Relaxed structures: Sr3Bi2Se6

In Sr3Bi2Se6, every Sr atom was replaced by Ca, Ba or Pb. Each began in the structure of Sr3Bi2Se6, and the atoms and the lattice relaxed within its symmetry.

Sr3Bi2Se6 (R-3m), relaxed in r2SCAN+rVV10 (our DFT code):
{"group": "R-3m", "cell": {"a": 4.297, "c": 61.42}, "sites": [["Bi", "6c", 0, 0, 0.4541], ["Se", "6c", 0, 0, 0.0897], ["Se", "6c", 0, 0, 0.1888], ["Se", "6c", 0, 0, 0.3633], ["Sr", "3a", 0, 0, 0], ["Sr", "6c", 0, 0, 0.2734]]}

Sr3Bi2Se6 (R-3m), relaxed in rev-vdW-DF2 (CP2K):
{"group": "R-3m", "cell": {"a": 4.351, "c": 61.269}, "sites": [["Bi", "6c", 0, 0, 0.4549], ["Se", "6c", 0, 0, 0.0898], ["Se", "6c", 0, 0, 0.1871], ["Se", "6c", 0, 0, 0.3634], ["Sr", "3a", 0, 0, 0], ["Sr", "6c", 0, 0, 0.2732]]}

Ca3Bi2Se6 (R-3m), relaxed in rVV10 (our DFT code):
{"group": "R-3m", "cell": {"a": 4.225, "c": 60.135}, "sites": [["Bi", "6c", 0, 0, 0.4519], ["Ca", "3a", 0, 0, 0], ["Ca", "6c", 0, 0, 0.2763], ["Se", "6c", 0, 0, 0.0852], ["Se", "6c", 0, 0, 0.1886], ["Se", "6c", 0, 0, 0.3619]]}

Ba3Bi2Se6 (R-3m), relaxed in rVV10 (our DFT code):
{"group": "R-3m", "cell": {"a": 4.501, "c": 62.99}, "sites": [["Ba", "3a", 0, 0, 0], ["Ba", "6c", 0, 0, 0.2698], ["Bi", "6c", 0, 0, 0.458], ["Se", "6c", 0, 0, 0.0947], ["Se", "6c", 0, 0, 0.1859], ["Se", "6c", 0, 0, 0.3651]]}

Pb3Bi2Se6 (R-3m), relaxed in rVV10 (our DFT code):
{"group": "R-3m", "cell": {"a": 4.325, "c": 61.447}, "sites": [["Bi", "6c", 0, 0, 0.4547], ["Pb", "3a", 0, 0, 0], ["Pb", "6c", 0, 0, 0.2731], ["Se", "6c", 0, 0, 0.09], ["Se", "6c", 0, 0, 0.1872], ["Se", "6c", 0, 0, 0.3633]]}

Pb3Bi2Se6 (R-3m), relaxed in rev-vdW-DF2 (CP2K):
{"group": "R-3m", "cell": {"a": 4.325, "c": 61.381}, "sites": [["Bi", "6c", 0, 0, 0.4549], ["Pb", "3a", 0, 0, 0], ["Pb", "6c", 0, 0, 0.2729], ["Se", "6c", 0, 0, 0.0903], ["Se", "6c", 0, 0, 0.1871], ["Se", "6c", 0, 0, 0.3634]]}

Ba3Bi2Se6 (R-3m), held on the lattice of Sr3Bi2Se6, relaxed in r2SCAN+rVV10 (our DFT code):
{"group": "R-3m", "cell": {"a": 4.297, "c": 61.417}, "sites": [["Ba", "3a", 0, 0, 0], ["Ba", "6c", 0, 0, 0.2692], ["Bi", "6c", 0, 0, 0.4589], ["Se", "6c", 0, 0, 0.0959], ["Se", "6c", 0, 0, 0.1847], ["Se", "6c", 0, 0, 0.3654]]}

Ba3Bi2Se6 (R-3m), held on the lattice of Sr3Bi2Se6, relaxed in rVV10 (our DFT code):
{"group": "R-3m", "cell": {"a": 4.359, "c": 61.429}, "sites": [["Ba", "3a", 0, 0, 0], ["Ba", "6c", 0, 0, 0.2694], ["Bi", "6c", 0, 0, 0.4589], ["Se", "6c", 0, 0, 0.0955], ["Se", "6c", 0, 0, 0.1841], ["Se", "6c", 0, 0, 0.3653]]}
